Relaxed point defects in KZn4P3 (R-3m)

Each is one defect in a periodic cell, named by the atoms that it adds and removes. Nearby atoms may have rearranged, and its site needn't be the most stable one. Unless it was free, the lattice is the bulk crystal's, which may come from another functional.

One P vacancy (K7P20Zn28, charge -3), relaxed in r2SCAN+rVV10:
55
Lattice="-10.0043 -3.4656 0 -8.0034 6.9312 0 -2.0009 -1.1552 -11.3152" pbc="T T T"
K -6.012 -1.12 -11.308
K -15.982 2.333 -11.301
K -8.03 2.3 -11.311
P -16.018 -0.017 -9.058
P -10.03 -3.481 -9.041
P -12.004 -0.01 -8.989
P -8.008 -0.026 -8.977
P -10.01 3.449 -8.852
P -14.013 3.45 -8.889
P -4.016 -0.021 -8.832
Zn -12.023 4.594 -8.688
Zn -12.017 -2.316 -8.498
Zn -8.007 4.618 -8.507
Zn -8.049 -2.34 -8.428
Zn -14.03 1.122 -8.428
Zn -10.005 1.127 -8.437
Zn -6.04 1.154 -8.412
Zn -6.027 3.486 -6.659
Zn -10.113 -3.486 -6.617
Zn -7.978 -0.09 -6.556
Zn -11.943 0.017 -6.577
Zn -13.646 3.667 -6.506
Zn -10.332 3.655 -6.47
Zn -3.994 -0.317 -6.448
P -8.143 -2.399 -5.729
P -14.021 1.076 -5.724
P -6.072 1.188 -5.683
P -11.99 -2.226 -5.606
P -9.918 1.114 -5.647
P -7.867 4.701 -5.601
Zn -12.018 2.728 -4.873
Zn -5.601 -1.368 -4.836
Zn -8.016 2.389 -4.768
Zn -10.444 5.552 -4.811
Zn -14.063 -1.157 -4.744
Zn -9.974 -1.176 -4.665
Zn -15.899 2.33 -4.707
Zn -11.972 -2.291 -2.907
Zn -9.971 1.163 -2.942
Zn -5.994 1.187 -2.887
Zn -7.958 4.652 -2.911
Zn -8 -2.297 -2.812
Zn -13.993 1.16 -2.845
Zn -11.991 4.641 -2.603
P -5.995 -1.135 -2.463
P -11.994 2.329 -2.499
P -7.998 2.334 -2.353
P -9.997 5.783 -2.436
P -9.995 -1.13 -2.269
P -15.979 2.33 -2.29
P -3.99 2.32 -2.336
K -12.003 0.001 -0.004
K -7.974 0.017 -0.018
K -9.988 3.43 -0.01
K -8.03 6.909 -0.021

One P vacancy (K7P20Zn28, charge +1), relaxed in r2SCAN+rVV10:
55
Lattice="-10.0043 -3.4656 0 -8.0034 6.9312 0 -2.0009 -1.1552 -11.3152" pbc="T T T"
K -14.049 -1.152 -11.307
K -10.005 -1.164 -11.299
K -15.979 2.334 -11.313
K -12 2.268 -11.313
P -8.011 0 -9.071
P -14.007 3.463 -9.003
P -10.013 -3.477 -8.946
P -16.026 0.002 -8.948
P -12.027 -0.02 -8.934
P -4.015 -0.014 -8.945
P -10.015 3.448 -8.944
Zn -12.028 -2.335 -8.724
Zn -12.017 4.606 -8.717
Zn -8.035 4.612 -8.726
Zn -8.017 -2.308 -8.562
Zn -10.023 1.132 -8.524
Zn -6.026 1.15 -8.548
Zn -14.032 1.157 -8.521
Zn -7.986 0.01 -6.747
Zn -13.865 3.534 -6.665
Zn -10.114 -3.536 -6.595
Zn -12.013 -0.142 -6.596
Zn -3.856 -0.098 -6.593
Zn -6.107 3.532 -6.614
Zn -9.981 3.628 -6.592
P -7.984 -2.283 -5.723
P -9.991 1.131 -5.699
P -6.011 1.148 -5.701
P -14.017 1.19 -5.674
P -11.976 4.614 -5.552
P -12.001 -2.381 -5.514
P -8.031 4.655 -5.497
Zn -9.887 -1.112 -4.685
Zn -6.107 -1.099 -4.688
Zn -11.992 2.198 -4.698
Zn -8.017 2.176 -4.678
Zn -15.919 2.418 -4.675
Zn -4.132 2.373 -4.728
Zn -9.983 5.789 -3.85
Zn -12.007 -2.089 -3.071
Zn -12.127 4.548 -3.068
Zn -7.832 4.514 -3.033
Zn -10.019 1.139 -2.76
Zn -14.03 1.209 -2.773
Zn -5.998 1.16 -2.79
Zn -7.977 -2.275 -2.742
P -4.008 2.339 -2.37
P -9.997 -1.174 -2.305
P -5.963 -1.143 -2.325
P -11.994 2.339 -2.329
P -8.027 2.295 -2.311
P -16.033 2.366 -2.303
K -3.973 0.013 -0.051
K -6.022 3.477 -0.014
K -8.057 6.906 -0.047

One P vacancy (K7P20Zn28, charge -1), relaxed in r2SCAN+rVV10:
55
Lattice="-10.0043 -3.4656 0 -8.0034 6.9312 0 -2.0009 -1.1552 -11.3152" pbc="T T T"
P -15.993 0.023 -9.05
P -9.996 -3.467 -9.019
P -12.015 -0.021 -8.964
P -7.99 -0.006 -8.98
P -4.015 -0.012 -8.873
P -9.988 3.427 -8.868
P -13.971 3.487 -8.879
Zn -11.968 4.613 -8.691
Zn -12.017 -2.337 -8.508
Zn -10.01 1.102 -8.458
Zn -8.01 4.62 -8.525
Zn -8.009 -2.315 -8.441
Zn -14.014 1.166 -8.446
Zn -6.023 1.192 -8.447
Zn -16.088 0.129 -6.693
Zn -10.035 -3.465 -6.648
Zn -12.01 -0.064 -6.605
Zn -7.97 -0.012 -6.614
Zn -4.13 -0.269 -6.513
Zn -10.315 3.539 -6.51
Zn -13.669 3.674 -6.529
P -7.965 -2.366 -5.681
P -13.962 1.289 -5.696
P -6.038 1.365 -5.697
P -12.047 -2.444 -5.631
P -9.968 0.95 -5.624
P -8.04 4.681 -5.639
Zn -5.68 -1.22 -4.817
Zn -11.876 2.593 -4.817
Zn -10.354 5.568 -4.798
Zn -14.002 -1.096 -4.723
Zn -15.972 2.316 -4.676
Zn -8.038 2.328 -4.704
Zn -9.92 -1.279 -4.63
Zn -11.997 -2.317 -2.88
Zn -9.978 1.116 -2.87
Zn -5.994 1.203 -2.861
Zn -8 4.638 -2.873
Zn -7.991 -2.308 -2.792
Zn -13.998 1.185 -2.827
Zn -12.036 4.619 -2.644
P -6.011 -1.122 -2.458
P -11.989 2.317 -2.458
P -3.99 2.336 -2.365
P -10.042 5.757 -2.448
P -10.013 -1.18 -2.273
P -16.012 2.315 -2.306
P -8.012 2.323 -2.342
K -12.001 0 -0.005
K -7.989 0.016 -0.008
K -4.008 0.039 -0.011
K -9.994 3.423 -0.006
K -13.98 3.508 -0.005
K -6.015 3.456 -0.007
K -8.027 6.893 -0.01

One Zn vacancy (K7P21Zn27, charge -2), relaxed in r2SCAN+rVV10:
55
Lattice="-10.0043 -3.4656 0 -8.0034 6.9312 0 -2.0009 -1.1552 -11.3152" pbc="T T T"
K -9.983 -1.152 -11.311
P -10.013 -3.471 -8.953
P -16.006 -0.014 -9.04
P -12.006 0.014 -9.05
P -8.002 0.004 -9.045
P -14.025 3.461 -9.031
P -3.996 -0.008 -8.902
P -10.009 3.457 -8.904
Zn -12.018 -2.295 -8.654
Zn -12.03 4.601 -8.652
Zn -8.01 4.611 -8.654
Zn -8.023 -2.308 -8.499
Zn -10.015 1.144 -8.452
Zn -6.011 1.149 -8.462
Zn -14.022 1.154 -8.498
Zn -12.001 -0.137 -6.691
Zn -7.982 -0.013 -6.696
Zn -13.887 3.541 -6.676
Zn -6.123 3.535 -6.678
Zn -10.177 -3.547 -6.567
Zn -3.793 -0.125 -6.527
Zn -9.986 3.688 -6.53
P -14.009 1.161 -5.755
P -8.022 -2.294 -5.72
P -9.984 1.147 -5.718
P -6.004 1.137 -5.713
P -12.001 -2.245 -5.589
P -12.049 4.577 -5.588
P -7.95 4.624 -5.585
Zn -14.098 -1.103 -4.707
Zn -6.076 -1.133 -4.669
Zn -12.002 2.212 -4.702
Zn -8.006 2.239 -4.687
Zn -15.912 2.367 -4.689
Zn -9.955 -1.1 -4.646
Zn -8.083 4.702 -2.958
Zn -11.99 -2.422 -2.943
Zn -11.88 4.673 -2.947
Zn -13.993 1.163 -2.66
Zn -6.009 1.168 -2.658
Zn -7.981 -2.281 -2.646
Zn -9.985 1.143 -2.637
P -11.998 2.323 -2.357
P -3.991 2.31 -2.364
P -10.019 -1.167 -2.301
P -5.968 -1.152 -2.328
P -16.009 2.321 -2.346
P -8.011 2.347 -2.341
P -9.999 5.78 -2.23
K -12.037 -0.049 -0.012
K -3.971 0.019 -0.02
K -13.963 3.493 -0.022
K -10 3.482 -0.022
K -6.053 3.484 -0.019
K -8.019 6.908 -0.013

One interstitial K atom (K8P21Zn28, charge +1), loosely relaxed in r2SCAN+rVV10:
57
Lattice="-10.0043 -3.4656 0 -8.0034 6.9312 0 -2.0009 -1.1552 -11.3152" pbc="T T T"
P -9.965 3.348 -9.187
P -15.956 -0.033 -9.053
P -9.971 -3.456 -8.99
P -12.037 0.016 -9
P -8.01 -0.031 -9.03
P -4.062 0.004 -9.04
Zn -17.918 1.105 -9
P -14.037 3.416 -9.047
Zn -12.091 4.54 -9.001
Zn -10.023 1.049 -8.901
Zn -7.981 -2.311 -8.796
Zn -12.049 -2.244 -8.798
Zn -6.064 1.15 -8.784
Zn -14.018 1.151 -8.427
K -10.056 5.615 -7.376
Zn -9.264 2.879 -6.943
Zn -7.973 -0.034 -6.664
Zn -6.052 3.474 -6.684
Zn -13.912 3.624 -6.692
Zn -9.796 -3.151 -6.634
Zn -11.885 -0.036 -6.64
Zn -4.375 0.106 -6.639
P -14.008 1.195 -5.815
P -12.003 -2.303 -5.632
P -7.915 -2.274 -5.585
P -9.991 1.147 -5.58
P -6.134 1.25 -5.582
P -8.016 4.552 -5.547
P -12.136 4.8 -5.474
Zn -12.061 2.395 -4.784
Zn -13.972 -1.043 -4.734
Zn -15.956 2.243 -4.711
Zn -10.028 -1.181 -4.641
Zn -5.992 -1.065 -4.474
Zn -10.02 5.71 -4.477
Zn -8.041 2.42 -4.437
Zn -12.002 -2.308 -2.792
Zn -7.996 -2.282 -2.763
Zn -10.005 1.178 -2.776
Zn -14.003 1.174 -2.722
Zn -6.027 1.186 -2.731
Zn -12.057 4.673 -2.722
Zn -8.021 4.622 -2.599
P -16.015 2.323 -2.372
P -12.026 2.335 -2.441
P -4.009 2.329 -2.408
P -10.019 -1.134 -2.327
P -6.052 -1.107 -2.162
P -10.033 5.79 -2.186
P -8.031 2.31 -2.148
K -9.972 -3.408 -0.095
K -12.01 0.041 -0.103
K -4.039 0.078 -0.082
K -13.955 3.44 -0.092
K -10.149 3.375 -0.076
K -5.924 3.417 -0.121
K -8.071 -0.035 -0.037

One interstitial Zn atom (K7P21Zn29, charge +2), relaxed in r2SCAN+rVV10:
57
Lattice="-10.0043 -3.4656 0 -8.0034 6.9312 0 -2.0009 -1.1552 -11.3152" pbc="T T T"
K -9.993 -1.161 -11.301
K -6.001 -1.145 -11.31
K -7.984 2.302 -11.308
P -11.966 0.108 -9.062
P -14.108 3.433 -9.065
P -10.022 -3.494 -8.962
P -15.917 -0.09 -9.045
P -8.011 -0.011 -8.988
P -3.998 0.006 -8.987
P -9.983 3.487 -9.001
Zn -14.005 1.148 -8.598
Zn -10.01 5.783 -8.534
Zn -7.999 -2.276 -8.386
Zn -12.05 -2.083 -8.375
Zn -9.977 1.127 -8.385
Zn -6.073 1.134 -8.411
Zn -12.206 4.521 -8.389
Zn -7.815 4.499 -8.433
Zn -15.891 -0.032 -6.677
Zn -12.034 0.133 -6.689
Zn -14.096 3.358 -6.694
Zn -9.958 -3.444 -6.569
Zn -7.996 0.001 -6.621
Zn -4.083 0.031 -6.6
Zn -9.971 3.416 -6.61
P -12.03 -2.257 -5.754
P -12.05 4.589 -5.762
P -7.991 -2.311 -5.67
P -10.008 1.168 -5.68
P -7.968 4.592 -5.728
P -14.002 1.149 -5.638
P -6.018 1.155 -5.649
Zn -10.051 5.78 -4.767
Zn -10.058 -1.156 -4.694
Zn -16.035 2.301 -4.652
Zn -14.007 -1.173 -4.625
Zn -5.976 -1.179 -4.639
Zn -8.023 2.324 -4.628
Zn -12.018 2.352 -4.63
Zn -11.984 -2.285 -2.687
Zn -7.979 -2.304 -2.727
Zn -13.978 1.167 -2.709
Zn -9.979 1.184 -2.66
Zn -5.971 1.161 -2.659
Zn -7.98 4.619 -2.719
Zn -12 4.632 -2.625
P -10.003 5.787 -2.45
P -9.985 -1.13 -2.379
P -5.997 -1.149 -2.318
P -15.995 2.31 -2.342
P -11.991 2.328 -2.311
P -7.984 2.319 -2.309
P -3.98 2.324 -2.307
K -10.024 -3.472 -0.226
K -11.95 -0.003 -0.025
K -14.053 3.43 -0.018
K -9.985 3.537 -0.023

P in place of one Zn atom (K7P22Zn27, charge +3), loosely relaxed in r2SCAN+rVV10:
56
Lattice="-10.0043 -3.4656 0 -8.0034 6.9312 0 -2.0009 -1.1552 -11.3152" pbc="T T T"
P -9.914 -3.486 -9.082
P -12.064 -0.097 -9.063
P -15.998 0.015 -9.097
P -8.036 0.083 -9.073
P -3.997 -0.199 -8.902
P -10.168 3.515 -8.889
P -13.832 3.585 -8.895
Zn -11.919 -2.39 -8.492
Zn -8.029 -2.196 -8.467
Zn -13.984 1.104 -8.451
Zn -10.122 1.086 -8.5
Zn -6.057 1.17 -8.498
Zn -8.008 4.633 -8.514
P -12.018 4.622 -8.211
Zn -6.016 3.484 -6.752
Zn -10.007 -3.484 -6.727
Zn -11.995 -0.029 -6.711
Zn -8.002 0.022 -6.723
Zn -3.994 0.246 -6.534
Zn -9.799 3.336 -6.526
Zn -14.202 3.356 -6.52
P -12.017 4.622 -5.991
P -11.969 -2.272 -5.692
P -8.075 -2.305 -5.724
P -14.037 1.103 -5.728
P -9.981 1.083 -5.703
P -6.041 1.22 -5.734
P -7.955 4.635 -5.705
Zn -6.092 -1.105 -4.808
Zn -12.014 2.219 -4.8
Zn -9.973 5.801 -4.778
Zn -10.007 -1.16 -4.586
Zn -14.044 -1.141 -4.629
Zn -16.013 2.31 -4.626
Zn -8 2.314 -4.618
Zn -11.984 -2.295 -2.682
Zn -7.991 -2.296 -2.661
Zn -13.996 1.172 -2.665
Zn -9.976 1.157 -2.676
Zn -5.978 1.182 -2.669
Zn -11.985 4.63 -2.669
Zn -7.981 4.628 -2.682
P -5.978 -1.147 -2.498
P -11.994 2.333 -2.487
P -10.012 5.774 -2.454
P -9.995 -1.147 -2.278
P -15.998 2.328 -2.317
P -7.993 2.319 -2.314
P -3.988 2.329 -2.321
K -4.034 0.013 -0.057
K -12.02 -0.019 -0.032
K -7.973 -0.011 -0.032
K -10.023 3.419 -0.042
K -13.928 3.497 -0.048
K -6.042 3.508 -0.018
K -8.001 6.911 -0.032

P in place of one Zn atom (K7P22Zn27, charge +1), relaxed in r2SCAN+rVV10:
56
Lattice="-10.0043 -3.4656 0 -8.0034 6.9312 0 -2.0009 -1.1552 -11.3152" pbc="T T T"
K -14.015 -1.128 -11.3
K -10.023 -1.136 -11.303
K -16.023 2.301 -11.291
P -4.016 -0.007 -9.073
P -10.011 -3.476 -9.008
P -8.009 -0.004 -8.999
P -10.009 3.443 -9.033
P -13.993 3.471 -9.028
P -16.011 -0.005 -8.935
P -12.023 -0.017 -8.92
Zn -12.031 -2.337 -8.657
Zn -12.001 4.619 -8.679
Zn -8.028 4.606 -8.658
Zn -8.011 -2.313 -8.628
Zn -10.023 1.132 -8.578
Zn -6.02 1.148 -8.606
Zn -14.028 1.167 -8.584
Zn -9.932 -3.461 -6.687
Zn -7.991 0.009 -6.663
Zn -4.053 0.005 -6.749
Zn -9.984 3.399 -6.699
Zn -14.031 3.485 -6.696
Zn -12.089 0.067 -6.591
Zn -6.012 3.434 -6.594
P -12.041 -2.418 -5.616
P -7.984 -2.283 -5.648
P -10.02 1.112 -5.644
P -5.948 1.119 -5.635
P -14.007 1.296 -5.611
P -11.93 4.635 -5.646
P -8.059 4.596 -5.591
Zn -9.996 -1.173 -4.653
Zn -13.974 -1.103 -4.697
Zn -7.998 2.265 -4.659
P -10.091 5.804 -4.703
Zn -5.932 -1.153 -4.623
Zn -16.011 2.369 -4.61
Zn -11.938 2.356 -4.605
Zn -5.972 1.161 -2.769
Zn -7.938 4.582 -2.826
Zn -8.001 -2.299 -2.729
Zn -11.995 -2.225 -2.742
Zn -13.998 1.204 -2.731
Zn -9.981 1.168 -2.739
Zn -12.083 4.582 -2.653
P -10.031 5.78 -2.524
P -4 2.347 -2.352
P -10 -1.139 -2.305
P -6.021 -1.142 -2.281
P -16.017 2.329 -2.273
P -11.988 2.31 -2.258
P -7.984 2.301 -2.316
K -4.019 0.029 -0.036
K -9.97 3.438 -0.002
K -5.978 3.451 -0.006
K -8.025 6.92 -0.038

K in place of one Zn atom (K8P21Zn27, charge -1), relaxed in r2SCAN+rVV10:
56
Lattice="-10.0043 -3.4656 0 -8.0034 6.9312 0 -2.0009 -1.1552 -11.3152" pbc="T T T"
K -11.974 2.17 -11.253
K -11.82 -4.518 -11.173
K -6.185 -1.025 -11.213
P -14.07 3.431 -9.182
P -15.98 -0.043 -9.108
P -11.986 0.013 -9.097
P -4.002 -0.004 -9.069
P -9.992 3.469 -9.065
P -10 -3.46 -8.986
P -8.016 0.001 -8.888
Zn -8.022 -2.318 -8.657
Zn -14.016 1.138 -8.709
Zn -6.002 1.142 -8.657
Zn -12.069 4.577 -8.676
Zn -10.017 1.173 -8.64
Zn -12.027 -2.277 -8.528
Zn -7.966 4.594 -8.516
Zn -14.182 3.384 -6.818
Zn -9.938 -3.365 -6.661
Zn -4.118 0.012 -6.744
Zn -11.98 0.18 -6.747
Zn -10.012 3.396 -6.732
Zn -5.883 3.359 -6.739
Zn -7.985 -0.005 -6.532
P -12.219 4.458 -6.015
P -12.035 -2.068 -5.947
P -7.832 4.54 -5.928
P -14.022 1.163 -5.69
P -8.003 -2.319 -5.597
P -5.975 1.116 -5.589
P -9.988 1.192 -5.611
Zn -5.839 -1.27 -4.683
Zn -13.898 -1.155 -4.687
Zn -10.155 -1.206 -4.712
Zn -16.095 2.232 -4.697
Zn -12.042 2.429 -4.704
Zn -8.039 2.487 -4.696
K -10.102 5.787 -4.508
Zn -5.959 1.169 -2.865
Zn -7.962 -2.319 -2.831
Zn -13.992 1.171 -2.776
Zn -10 1.167 -2.798
P -9.991 -1.168 -2.374
P -16.026 2.301 -2.352
P -7.994 2.327 -2.36
P -12 2.355 -2.36
P -5.962 -1.149 -2.345
Zn -1.971 1.104 -2.278
P -3.961 2.321 -2.336
Zn -8.055 4.659 -2.32
Zn -11.922 4.673 -2.222
P -9.983 5.801 -1.615
K -11.948 0.042 -0.03
K -7.981 -0.004 -0.042
K -14.125 3.41 -0.025
K -5.975 3.419 -0.006

Zn in place of one K atom (K6P21Zn29, charge +1), relaxed in r2SCAN+rVV10:
56
Lattice="-10.0043 -3.4656 0 -8.0034 6.9312 0 -2.0009 -1.1552 -11.3152" pbc="T T T"
Zn -10.015 5.79 -9.622
P -10.04 -3.502 -9.053
P -15.968 -0.045 -9.058
P -11.996 0.027 -9.092
P -8.017 -0.001 -9.137
P -14.048 3.438 -9.086
P -9.988 3.509 -9.084
P -3.991 -0.022 -9.029
Zn -14.01 1.141 -8.733
Zn -10.006 1.127 -8.584
Zn -7.98 -2.278 -8.52
Zn -6.071 1.144 -8.548
Zn -12.038 -2.194 -8.358
Zn -12.123 4.55 -8.397
Zn -7.896 4.542 -8.361
Zn -8.023 0.027 -6.77
Zn -10.036 -3.473 -6.679
Zn -15.848 -0.016 -6.702
Zn -4.008 -0.031 -6.65
Zn -12.05 0.137 -6.732
Zn -14.047 3.338 -6.72
Zn -10.019 3.487 -6.708
P -12.023 -2.276 -5.775
P -8.042 -2.303 -5.846
P -6.015 1.124 -5.786
P -9.997 1.209 -5.802
P -12.042 4.58 -5.752
P -7.987 4.596 -5.779
P -13.991 1.142 -5.626
Zn -10.025 -1.144 -4.759
Zn -6.073 -1.16 -4.734
Zn -4.022 2.219 -4.681
Zn -8.006 2.333 -4.703
Zn -16.089 2.366 -4.722
Zn -9.99 5.775 -4.749
Zn -11.951 2.335 -4.643
Zn -13.994 1.161 -2.817
Zn -9.986 1.183 -2.682
Zn -11.995 4.629 -2.693
Zn -11.972 -2.311 -2.634
Zn -8.031 -2.307 -2.621
Zn -5.985 1.155 -2.649
Zn -7.985 4.659 -2.597
P -6.018 -1.159 -2.406
P -10.006 -1.131 -2.444
P -16.006 2.328 -2.412
P -7.989 2.329 -2.375
P -3.994 2.309 -2.363
P -9.999 5.786 -2.431
P -12.002 2.319 -2.32
K -11.955 -0.081 -0.052
K -14.102 3.435 -0.053
K -5.992 3.553 -0.055
K -8.049 -0.066 -0.046
K -3.934 -0.023 -0.046
K -9.965 3.554 -0.048
